Relaxed crystal structures

RbLa2CuS6 (C2/c), relaxed in r2SCAN+rVV10:
{"group": "C2/c", "cell": {"a": 6.924, "b": 21.624, "c": 6.952, "beta": 105.15}, "sites": [["Rb", "4c", 0.25, 0.25, 0], ["La", "4e", 0, 0.0656, 0.25], ["La", "4e", 0, 0.4289, 0.25], ["Cu", "4e", 0, 0.5798, 0.25], ["S", "8f", 0.2613, 0.0267, 0.013], ["S", "8f", 0.3458, 0.1573, 0.3999], ["S", "8f", 0.1499, 0.1475, 0.5866]]}

RbLa2CuS6 (C2/m), relaxed in r2SCAN+rVV10:
{"group": "C2/m", "cell": {"a": 22.374, "b": 4.186, "c": 11.048, "beta": 104.59}, "sites": [["Rb", "4i", 0.9933, 0, 0.739], ["La", "4i", 0.1787, 0, 0.0919], ["La", "4i", 0.1858, 0, 0.5898], ["Cu", "4i", 0.169, 0.5, 0.8313], ["S", "4i", 0.2216, 0, 0.864], ["S", "4i", 0.2231, 0, 0.3575], ["S", "4i", 0.0915, 0.5, 0.9425], ["S", "4i", 0.0921, 0.5, 0.6441], ["S", "4i", 0.0995, 0.5, 0.1379], ["S", "4i", 0.1045, 0.5, 0.4608]]}

RbLa2CuS6 (C2/m), relaxed in r2SCAN+rVV10:
{"group": "C2/m", "cell": {"a": 22.021, "b": 5.514, "c": 8.427, "beta": 101.03}, "sites": [["Rb", "4i", 0.0017, 0.5, 0.7423], ["La", "4i", 0.1769, 0, 0.8363], ["La", "4i", 0.1839, 0, 0.3447], ["Cu", "4i", 0.1735, 0.5, 0.0876], ["S", "4i", 0.2224, 0.5, 0.8726], ["S", "4i", 0.2251, 0.5, 0.3515], ["S", "8j", 0.096, 0.1965, 0.0548], ["S", "8j", 0.0994, 0.1907, 0.5426]]}

RbY2CuS6 (C2/m), relaxed in r2SCAN+rVV10:
{"group": "C2/m", "cell": {"a": 21.952, "b": 5.351, "c": 7.959, "beta": 100.42}, "sites": [["Rb", "4i", 0.0007, 0.5, 0.7409], ["Y", "4i", 0.1815, 0, 0.8362], ["Y", "4i", 0.1843, 0, 0.347], ["Cu", "4i", 0.1762, 0.5, 0.0868], ["S", "4i", 0.2269, 0.5, 0.8648], ["S", "4i", 0.2267, 0.5, 0.3616], ["S", "8j", 0.0995, 0.2006, 0.0521], ["S", "8j", 0.1052, 0.1967, 0.5498]]}

RbLa2CuS6 (Imm2), relaxed in r2SCAN+rVV10:
{"group": "Imm2", "cell": {"a": 5.513, "b": 4.18, "c": 21.784}, "sites": [["Rb", "2b", 0.5, 0, 0.2527], ["La", "2a", 0, 0, 0.0648], ["La", "2a", 0, 0, 0.427], ["Cu", "2a", 0, 0, 0.5772], ["S", "2b", 0.5, 0, 0.0277], ["S", "2b", 0, 0.5, 0.9758], ["S", "4c", 0.3048, 0, 0.6529], ["S", "4c", 0.3091, 0, 0.8475]]}

KLa2CuS6 (C2/c), relaxed in r2SCAN+rVV10:
{"group": "C2/c", "cell": {"a": 6.893, "b": 21.158, "c": 6.923, "beta": 105.22}, "sites": [["K", "4c", 0.25, 0.25, 0], ["La", "4e", 0, 0.0675, 0.25], ["La", "4e", 0, 0.4271, 0.25], ["Cu", "4e", 0, 0.5818, 0.25], ["S", "8f", 0.2607, 0.0273, 0.0123], ["S", "8f", 0.3469, 0.1616, 0.3991], ["S", "8f", 0.1501, 0.1517, 0.5868]]}
